Relaxed surfaces of TeNa2 (P63/mmc)

Miller indices refer to the conventional cell with roughly a = 4.8 Å, c = 8.8 Å. A slab's termination, or an adsorbate's site, needn't be the most stable one. Unless it was free, the lattice is the bulk crystal's, which may come from another functional.

A (11-21) slab (20 Na and 10 Te atoms), relaxed in r2SCAN+rVV10 with the first 12 atoms held:
30
Lattice="8.3142 0 0 4.1571 9.257 0 0 0 25.9833" pbc="T T F"
Na 2.771 3.868 10.887
Te 5.543 5.231 11.253
Na 11.086 6.595 11.619
Na 5.543 8.185 12.046
Te 6.928 0.292 12.412
Na 1.386 1.656 12.778
Na 6.928 3.245 13.205
Te 9.7 4.609 13.571
Na 6.928 5.973 13.937
Na 9.7 7.563 14.364
Te 6.928 8.927 14.73
Na 5.543 1.033 15.096
Te 6.854 1.957 7.506
Na 9.03 8.936 7.695
Na 1.412 2.893 7.825
Na 6.997 4.797 8.506
Te 9.935 6.05 8.747
Na 12.262 8.987 9.082
Te 2.67 0.833 9.918
Na 5.556 2.021 10.216
Na 8.06 7.308 10.652
Na 4.411 6.85 15.331
Na 2.758 2.88 15.767
Te 5.645 4.068 16.065
Na 8.523 5.171 16.902
Te 10.851 8.108 17.237
Na 1.317 0.104 17.477
Na 6.902 2.008 18.158
Na 3.441 5.222 18.289
Te 1.46 2.944 18.477

A (10-13) slab (20 Na and 10 Te atoms), relaxed in r2SCAN+rVV10 with the first 18 atoms held:
30
Lattice="4.8002 0 0 2.4001 15.3448 0 0 0 28.8218" pbc="T T F"
Na 2.4 8.46 11.724
Te 4.8 13.621 11.787
Na 4.8 3.436 11.85
Na 4.8 0.225 12.127
Te 2.4 5.385 12.191
Na 4.8 10.545 12.254
Na 4.8 5.082 14.146
Te 2.4 10.242 14.209
Na 2.4 0.058 14.273
Na 4.8 12.191 14.549
Te 4.8 2.006 14.613
Na 2.4 7.167 14.676
Na 2.4 1.703 16.568
Te 4.8 6.863 16.631
Na 2.4 12.024 16.695
Na 2.4 8.812 16.971
Te 4.8 13.973 17.035
Na 4.8 3.788 17.098
Na 2.4 8.539 8.31
Te 4.8 1.89 9.313
Na 2.4 0.149 9.357
Na 2.4 3.72 9.547
Te 4.8 9.642 9.528
Na 2.4 12.033 10.412
Na 4.8 0.216 18.41
Te 2.4 2.606 19.294
Na 4.8 8.529 19.275
Te 2.4 10.359 19.509
Na 4.8 12.099 19.464
Na 4.8 3.709 20.512

A (0001) slab (8 Na and 4 Te atoms), relaxed in r2SCAN+rVV10:
12
Lattice="4.8002 0 0 -2.4001 4.1571 0 0 0 31.0546" pbc="T T F"
Na 2.4 1.386 7.294
Te 0 2.771 8.63
Na 2.4 1.386 10.12
Na 0 2.771 11.794
Te 2.4 1.386 13.244
Na 0 2.771 14.673
Na 2.4 1.386 16.381
Te 0 2.771 17.811
Na 2.4 1.386 19.26
Na 0 2.771 20.935
Te 2.4 1.386 22.424
Na 0 2.771 23.76

A (11-22) slab (32 Na and 16 Te atoms), relaxed in r2SCAN+rVV10 with the first 16 atoms held:
48
Lattice="8.3142 0 0 0 10.1476 0 0 0 30.9579" pbc="T T F"
Na 2.771 4.881 12.975
Na 1.386 9.955 12.975
Na 6.928 1.258 13.754
Na 5.543 6.331 13.754
Te 1.386 2.502 14.422
Te 2.771 7.575 14.422
Na 6.928 3.746 15.09
Na 5.543 8.819 15.09
Na 2.771 0.122 15.868
Na 1.386 5.196 15.868
Te 5.543 1.366 16.536
Te 6.928 6.44 16.536
Na 2.771 2.61 17.204
Na 1.386 7.684 17.204
Na 5.543 4.061 17.983
Na 6.928 9.134 17.983
Na 7.954 4.578 7.497
Na 4.518 9.652 7.497
Te 6.478 1.842 7.93
Te 5.993 6.916 7.93
Na 4.523 4.2 8.591
Na 7.948 9.274 8.591
Te 1.767 4.962 10.005
Te 2.39 10.036 10.005
Na 8.277 2.429 10.283
Na 4.194 7.503 10.283
Na 5.36 0.763 10.551
Na 7.111 5.837 10.551
Na 2.928 2.453 11.508
Na 1.229 7.527 11.508
Te 5.664 3.667 12.199
Te 6.807 8.741 12.199
Te 1.507 0.201 18.759
Te 2.65 5.275 18.759
Na 7.085 1.415 19.45
Na 5.386 6.488 19.45
Na 1.203 3.105 20.407
Na 2.954 8.179 20.407
Na 4.12 1.439 20.674
Na 0.037 6.513 20.674
Te 6.547 3.979 20.953
Te 5.924 9.053 20.953
Na 3.791 4.741 22.367
Na 0.366 9.815 22.367
Te 2.321 2.026 23.028
Te 1.836 7.1 23.028
Na 0.361 4.364 23.461
Na 3.797 9.437 23.461
